Relaxed structures: Fm-3m MgSe(100) on F-43m GaAs(110)

3 cells of MgSe(100) on 2 of GaAs(110), with [011] along [1-10]; the film is strained by +3.6% and −2.3% in the plane and −0.2% along its normal. The learned potential PET-MAD placed the film on the substrate, for up to three pairs of terminations. DFT then relaxed up to 6 Å on each side of the interface, with the rest of the substrate held and the rest of the film rigid, and the same atoms of each slab alone.

The interface (24 As, 24 Ga, 21 Mg and 21 Se atoms), relaxed in r2SCAN+rVV10:
90
Lattice="3.9949 0 0 0 11.2994 0 0 0 56" pbc="T T F"
As 3.987 1.229 7.388
As 3.987 6.878 7.388
Ga 1.99 2.421 8.057
Ga 1.99 8.071 8.057
Ga 3.994 0.015 9.541
Ga 3.994 5.665 9.541
As 1.995 4.246 9.641
As 1.995 9.896 9.641
As 3.994 1.387 11.607
Ga 1.997 2.811 11.638
As 3.994 7.037 11.607
Ga 1.997 8.46 11.638
Ga 0 0 13.62
As 1.998 4.237 13.62
Ga 0 5.65 13.62
As 1.998 9.887 13.62
As 0 1.412 15.618
Ga 1.998 2.825 15.618
As 0 7.062 15.618
Ga 1.998 8.475 15.618
Ga 0 0 17.615
As 1.998 4.237 17.615
Ga 0 5.65 17.615
As 1.998 9.887 17.615
As 0 1.412 19.613
Ga 1.998 2.825 19.613
As 0 7.062 19.613
Ga 1.998 8.475 19.613
Ga 0 0 21.61
As 1.998 4.237 21.61
Ga 0 5.65 21.61
As 1.998 9.887 21.61
As 0 1.412 23.608
Ga 1.998 2.825 23.608
As 0 7.062 23.608
Ga 1.998 8.475 23.608
Ga 0 0.064 25.647
As 1.998 4.177 25.637
Ga 0 5.59 25.578
As 1.998 9.961 25.553
Ga 1.998 8.463 27.437
As 0 7.106 27.474
As 0 1.421 27.747
Ga 1.998 2.86 27.735
Ga 0 5.683 29.421
Ga 0 10.897 29.402
As 1.998 9.577 29.565
As 1.998 4.344 29.661
Se 0.001 6.782 31.88
Mg 1.998 8.67 32.084
Mg 1.998 4.777 32.289
Se 0.001 10.729 32.253
Se 0.001 2.975 32.449
Mg 1.998 1.225 32.549
Se 1.999 8.678 34.866
Mg 0.001 3.049 35.035
Se 1.999 4.993 34.995
Mg 0.001 6.817 34.977
Mg 0.001 10.598 34.986
Se 1.999 1.139 35.146
Mg 1.999 1.18 37.736
Se 0.001 3.063 37.736
Mg 1.999 4.947 37.736
Se 0.001 6.83 37.736
Mg 1.999 8.713 37.736
Se 0.001 10.596 37.736
Se 1.999 1.18 40.455
Mg 0.001 3.063 40.455
Se 1.999 4.947 40.455
Mg 0.001 6.83 40.455
Se 1.999 8.713 40.455
Mg 0.001 10.596 40.455
Mg 1.999 1.18 43.174
Se 0.001 3.063 43.174
Mg 1.999 4.947 43.174
Se 0.001 6.83 43.174
Mg 1.999 8.713 43.174
Se 0.001 10.596 43.174
Se 1.997 1.177 45.849
Se 1.997 4.943 45.849
Se 1.997 8.71 45.849
Mg 0.003 3.064 45.953
Mg 0.003 6.83 45.953
Mg 0.003 10.597 45.953
Mg 2.007 1.177 48.471
Mg 2.007 4.944 48.471
Mg 2.007 8.71 48.471
Se 0.009 3.057 48.679
Se 0.009 6.824 48.679
Se 0.009 10.59 48.679

The strained slab of Fm-3m MgSe(100) alone (21 Mg and 21 Se atoms), relaxed in r2SCAN+rVV10:
42
Lattice="3.9949 0 0 0 11.2994 0 0 0 30.24" pbc="T T F"
Se 0 3.114 6.874
Se 0 6.881 6.874
Se 0 10.647 6.874
Mg 1.997 1.231 7.105
Mg 1.997 4.998 7.105
Mg 1.997 8.764 7.105
Mg 0 3.115 9.621
Mg 0 6.881 9.621
Mg 0 10.648 9.621
Se 1.998 1.231 9.713
Se 1.998 4.998 9.713
Se 1.998 8.764 9.713
Mg 1.999 1.233 12.402
Se 0.002 3.116 12.402
Mg 1.999 4.999 12.402
Se 0.002 6.882 12.402
Mg 1.999 8.766 12.402
Se 0.002 10.649 12.402
Se 1.999 1.233 15.12
Mg 0.002 3.116 15.12
Se 1.999 4.999 15.12
Mg 0.002 6.882 15.12
Se 1.999 8.766 15.12
Mg 0.002 10.649 15.12
Mg 1.999 1.233 17.839
Se 0.002 3.116 17.839
Mg 1.999 4.999 17.839
Se 0.002 6.882 17.839
Mg 1.999 8.766 17.839
Se 0.002 10.649 17.839
Se 1.997 1.229 20.515
Se 1.997 4.996 20.515
Se 1.997 8.762 20.515
Mg 0.003 3.116 20.619
Mg 0.003 6.883 20.619
Mg 0.003 10.649 20.619
Mg 2.007 1.23 23.136
Mg 2.007 4.996 23.136
Mg 2.007 8.763 23.136
Se 0.01 3.11 23.344
Se 0.01 6.876 23.344
Se 0.01 10.643 23.344
